Relaxed structures from a DFT study of N on O's site next to Zn on Ga's site in InGaZnO4 (P2/m); Ga and Zn ordered in rows

They can include metastable forms, forms that only their symmetry keeps from distorting, and reference structures, such as a clean host or a free molecule. Many lattices were held, and may come from another functional. Learned potentials proposed many of the starting structures, and made any amorphous part.

A supercell with the defect (11 Ga, 12 In, 1 N, 47 O and 13 Zn atoms, charge +3, net moment 1 μB), relaxed in r2SCAN:
84
Lattice="1.6403 4.7527 -8.5799 1.5974 -6.6892 -8.6074 -9.9304 5.6838 -0.0275" pbc="T T T"
O -0.155 -0.157 -16.944
O -5.015 2.859 -16.817
O -1.817 0.937 -15.083
Zn -0.055 0.211 -14.948
O -6.681 3.797 -14.895
Ga -5.025 2.822 -14.766
O -0.216 -1.795 -14.337
N -0.571 -1.419 -13.08
O -0.168 -0.129 -12.889
O -5.052 2.79 -12.832
O -6.719 5.706 -12.774
O -3.381 -0.06 -12.744
O -1.641 2.779 -12.684
O 1.586 -2.896 -12.468
In -3.396 3.737 -11.767
In -5.074 0.924 -11.688
In -6.639 3.764 -11.664
In -1.77 0.928 -11.628
In -3.478 -1.856 -11.476
In 1.704 0.964 -11.475
In 0.079 -2.05 -10.982
O -0.223 -4.074 -10.676
O -3.423 1.877 -10.683
O -4.999 4.699 -10.663
O -1.715 4.69 -10.678
O -1.729 -0.975 -10.641
O -6.596 7.6 -10.565
O -5.085 -0.907 -10.45
O 1.734 -0.87 -10.476
O -6.671 1.848 -10.493
O -0.075 1.792 -10.486
Zn -3.371 1.903 -8.768
Ga -1.71 4.727 -8.85
O 0.033 -1.935 -8.715
Zn -5.014 4.747 -8.684
Zn -0.035 -3.921 -8.637
Zn -1.711 -0.948 -8.579
Ga -6.673 1.886 -8.554
Zn 1.588 4.736 -8.554
Zn -6.635 7.597 -8.581
O -3.416 -1.965 -8.497
Ga -5.04 -0.955 -8.512
Ga -0.086 1.91 -8.482
Ga -8.298 4.746 -8.51
O -6.7 3.767 -8.373
O -4.914 6.668 -8.377
O -8.268 0.917 -8.279
O -5.012 0.959 -8.272
O 1.541 0.951 -8.337
O -3.229 3.826 -8.311
O -0.201 3.815 -8.266
O -1.736 1.012 -8.16
O -8.426 4.683 -6.488
O 0.034 -3.702 -6.414
O -5.029 -0.995 -6.444
O -1.58 -0.979 -6.408
O -6.722 1.891 -6.425
O -0.059 1.916 -6.389
Zn -3.439 3.765 -6.353
O -5.009 4.822 -6.323
O -6.577 7.609 -6.34
Zn -3.343 -1.911 -6.068
Ga -8.299 0.938 -6.127
Ga -1.649 0.949 -6.086
Zn -4.99 0.978 -6.102
Ga -4.971 6.656 -6.089
Zn -6.659 3.817 -6.01
Zn -8.288 6.64 -6.043
Ga -0.02 -1.898 -5.938
O -3.23 1.974 -5.778
Zn 0.042 3.774 -5.826
O -1.534 0.789 -4.173
O -0.011 -1.992 -4.08
O -5.058 0.9 -4.129
O -8.278 6.597 -4.068
O -6.592 3.841 -4.021
In -3.307 1.741 -3.32
In -6.628 1.884 -3.063
In -1.659 -1.043 -3.026
In 0.014 1.828 -2.975
In -8.279 4.744 -2.966
O -4.81 2.853 -2.067
O -0.061 -0.084 -1.95
Ga -4.995 2.848 -0.087

A supercell with the defect (11 Ga, 12 In, 1 N, 47 O and 13 Zn atoms, charge +3, net moment 1 μB), relaxed in HSE06:
84
Lattice="1.6403 4.7527 -8.5799 1.5974 -6.6892 -8.6074 -9.9304 5.6838 -0.0275" pbc="T T T"
O -5.012 2.859 -16.815
O -1.832 0.933 -15.086
Zn -0.063 0.208 -14.961
O -6.672 3.805 -14.887
Ga -5.022 2.822 -14.758
O -0.21 -1.788 -14.315
N -0.534 -1.403 -13.069
O -0.185 -0.121 -12.903
O -5.052 2.789 -12.824
O -6.72 5.709 -12.768
O -3.386 -0.058 -12.726
O -1.648 2.777 -12.668
O 1.603 -2.905 -12.454
In -3.399 3.735 -11.764
In -5.077 0.928 -11.679
In -6.639 3.765 -11.658
In -1.774 0.93 -11.616
In -3.488 -1.849 -11.458
In 1.712 0.97 -11.472
In 0.079 -2.05 -10.986
O -0.218 -4.066 -10.69
O -1.729 -0.978 -10.655
O -3.424 1.878 -10.684
O -5.002 4.7 -10.677
O -1.712 4.68 -10.675
O -6.595 7.606 -10.58
O -5.091 -0.906 -10.451
O 1.725 -0.868 -10.49
O -6.67 1.847 -10.495
O -0.069 1.789 -10.501
Ga -1.708 4.717 -8.854
Zn -3.372 1.897 -8.764
O 0.036 -1.932 -8.727
Zn -5.016 4.749 -8.692
Zn -0.033 -3.919 -8.643
Zn -1.713 -0.953 -8.583
Ga -6.677 1.883 -8.559
Zn 1.594 4.739 -8.564
Zn -6.632 7.597 -8.587
O -3.424 -1.972 -8.51
Ga -5.046 -0.959 -8.512
Ga -0.085 1.904 -8.489
Ga -8.302 4.741 -8.515
O -6.709 3.762 -8.385
O -4.911 6.671 -8.413
O -8.265 0.92 -8.282
O 1.536 0.943 -8.345
O -5.023 0.951 -8.277
O -3.225 3.829 -8.312
O -0.199 3.803 -8.293
O -1.758 6.526 -8.348
O -1.724 1.008 -8.169
O -8.433 4.678 -6.489
O 0.033 -3.698 -6.409
O -5.034 -1 -6.442
O -1.578 -0.977 -6.397
O -6.728 1.889 -6.417
O -0.066 1.914 -6.385
Zn -3.435 3.771 -6.354
O -5.009 4.837 -6.317
O -6.571 7.611 -6.334
Zn -3.348 -1.917 -6.054
Ga -8.299 0.942 -6.118
Zn -4.996 0.973 -6.093
Ga -1.65 0.951 -6.08
Ga -4.974 6.66 -6.062
Zn -6.658 3.818 -6.003
Zn -8.291 6.638 -6.039
Ga -0.021 -1.898 -5.932
O -3.229 1.969 -5.797
Zn 0.059 3.768 -5.807
O -1.546 0.793 -4.167
O -0.014 -1.99 -4.079
O -5.048 0.902 -4.112
O -8.275 6.6 -4.059
O -6.59 3.845 -4.007
In -3.306 1.728 -3.299
In -6.626 1.886 -3.064
In -1.658 -1.045 -3.03
In 0.015 1.826 -2.977
In -8.278 4.747 -2.971
O -4.804 2.861 -2.08
O -0.059 -0.083 -1.967
Ga -5.001 2.845 -0.099

A supercell with the defect (11 Ga, 12 In, 1 N, 47 O and 13 Zn atoms, charge +3, net moment 1 μB), relaxed in PBEsol:
84
Lattice="1.6403 4.7527 -8.5799 1.5974 -6.6892 -8.6074 -9.9304 5.6838 -0.0275" pbc="T T T"
O -0.151 -0.159 -16.944
O -5.015 2.858 -16.818
O -1.817 0.941 -15.093
Zn -0.056 0.209 -14.955
O -6.681 3.798 -14.901
Ga -5.021 2.821 -14.765
O -0.222 -1.799 -14.315
N -0.562 -1.403 -13.062
O -0.179 -0.11 -12.906
O -5.051 2.791 -12.833
O -6.718 5.706 -12.772
O -3.38 -0.059 -12.746
O -1.643 2.781 -12.684
O 1.593 -2.903 -12.475
In -3.397 3.738 -11.764
In -5.074 0.924 -11.693
In -6.639 3.763 -11.663
In -1.773 0.932 -11.623
In -3.477 -1.854 -11.477
In 1.705 0.965 -11.473
In 0.073 -2.055 -10.995
O -0.22 -4.08 -10.671
O -3.427 1.879 -10.68
O -4.999 4.7 -10.66
O -1.715 4.688 -10.676
O -1.731 -0.969 -10.635
O -6.596 7.601 -10.562
O -5.086 -0.905 -10.454
O 1.73 -0.875 -10.481
O -6.67 1.848 -10.494
O -0.075 1.795 -10.486
Zn -3.371 1.904 -8.766
Ga -1.707 4.722 -8.848
O 0.028 -1.935 -8.721
Zn -5.012 4.746 -8.682
Zn -0.033 -3.918 -8.638
Zn -1.712 -0.947 -8.581
Ga -6.673 1.888 -8.556
Zn 1.591 4.739 -8.553
Zn -6.636 7.598 -8.581
O -3.414 -1.964 -8.503
Ga -5.038 -0.956 -8.515
Ga -0.085 1.909 -8.481
Ga -8.302 4.742 -8.514
O -6.699 3.77 -8.372
O -4.917 6.666 -8.375
O -8.269 0.918 -8.277
O 1.544 0.949 -8.337
O -5.009 0.961 -8.266
O -3.229 3.825 -8.305
O -0.197 3.816 -8.256
O -1.738 1.012 -8.16
O -8.426 4.683 -6.488
O 0.032 -3.7 -6.419
O -5.025 -0.995 -6.447
O -1.585 -0.98 -6.412
O -6.72 1.893 -6.426
O -0.057 1.914 -6.391
Zn -3.439 3.763 -6.345
O -5.011 4.82 -6.329
O -6.58 7.606 -6.344
Zn -3.343 -1.912 -6.064
Ga -8.298 0.94 -6.125
Zn -4.991 0.976 -6.103
Ga -1.651 0.951 -6.084
Ga -4.97 6.655 -6.093
Zn -6.66 3.816 -6.011
Zn -8.29 6.637 -6.044
Ga -0.023 -1.897 -5.938
O -3.235 1.972 -5.772
Zn 0.049 3.77 -5.828
O -1.534 0.79 -4.171
O -0.011 -1.989 -4.079
O -5.059 0.899 -4.131
O -8.278 6.595 -4.073
O -6.592 3.841 -4.024
In -3.307 1.74 -3.319
In -6.627 1.885 -3.062
In -1.658 -1.042 -3.024
In 0.016 1.828 -2.973
In -8.278 4.744 -2.968
O -4.811 2.852 -2.07
O -0.06 -0.084 -1.947
Ga -4.998 2.848 -0.088

A supercell with the defect (11 Ga, 12 In, 1 N, 47 O and 13 Zn atoms, charge +3, net moment 1 μB), relaxed in RPBE:
84
Lattice="1.6403 4.7527 -8.5799 1.5974 -6.6892 -8.6074 -9.9304 5.6838 -0.0275" pbc="T T T"
O -0.152 -0.155 -16.945
O -5.012 2.86 -16.83
O -1.81 0.938 -15.077
Zn -0.046 0.213 -14.942
O -6.685 3.796 -14.895
Ga -5.022 2.825 -14.767
O -0.223 -1.799 -14.332
N -0.601 -1.416 -13.075
O -0.159 -0.129 -12.879
O -3.377 -0.055 -12.752
O -5.057 2.786 -12.837
O -6.723 5.703 -12.768
O -1.635 2.781 -12.693
O 1.57 -2.895 -12.475
In -3.394 3.738 -11.781
In -5.071 0.921 -11.693
In -6.641 3.761 -11.669
In -1.769 0.933 -11.629
In -3.462 -1.861 -11.514
In 1.695 0.96 -11.471
In 0.073 -2.058 -10.986
O -0.231 -4.089 -10.671
O -3.424 1.883 -10.684
O -4.995 4.692 -10.659
O -1.72 4.699 -10.686
O -1.73 -0.971 -10.636
O -6.596 7.593 -10.556
O -5.071 -0.91 -10.459
O 1.737 -0.878 -10.472
O -0.083 1.795 -10.477
O -6.67 1.851 -10.496
Ga -1.712 4.731 -8.857
Zn -3.372 1.916 -8.769
O 0.027 -1.937 -8.703
Zn -5.01 4.742 -8.682
Zn -0.036 -3.924 -8.637
Zn -1.71 -0.94 -8.582
Ga -6.673 1.889 -8.558
Zn -6.636 7.595 -8.575
O -3.409 -1.965 -8.493
Ga -5.034 -0.955 -8.523
Ga -0.089 1.915 -8.48
Ga -8.302 4.745 -8.508
Zn 1.581 4.732 -8.544
O -6.697 3.771 -8.367
O -4.907 6.667 -8.378
O -8.266 0.915 -8.287
O -5.005 0.963 -8.273
O 1.541 0.955 -8.344
O -3.23 3.831 -8.303
O -1.745 1.018 -8.155
O -0.211 3.825 -8.234
O -8.427 4.69 -6.48
O 0.042 -3.703 -6.409
O -5.027 -0.989 -6.438
O -1.581 -0.978 -6.411
O -6.718 1.891 -6.422
O -0.053 1.918 -6.385
Zn -3.441 3.768 -6.335
O -5.015 4.82 -6.308
O -6.579 7.607 -6.343
Zn -3.339 -1.907 -6.079
Ga -8.293 0.936 -6.118
Ga -1.643 0.949 -6.082
Zn -4.981 0.986 -6.115
Ga -4.965 6.658 -6.1
Zn -6.669 3.817 -6.012
Zn -8.287 6.642 -6.038
Ga -0.021 -1.896 -5.936
Zn 0.025 3.784 -5.838
O -3.224 1.983 -5.741
O -1.516 0.783 -4.173
O -0.009 -1.995 -4.076
O -5.07 0.9 -4.142
O -8.28 6.591 -4.069
O -6.595 3.835 -4.028
In -3.305 1.756 -3.353
In -6.628 1.881 -3.056
In -1.66 -1.042 -3.021
In 0.016 1.828 -2.966
In -8.276 4.74 -2.958
O -4.797 2.854 -2.082
O -0.063 -0.09 -1.937
Ga -4.988 2.851 -0.102
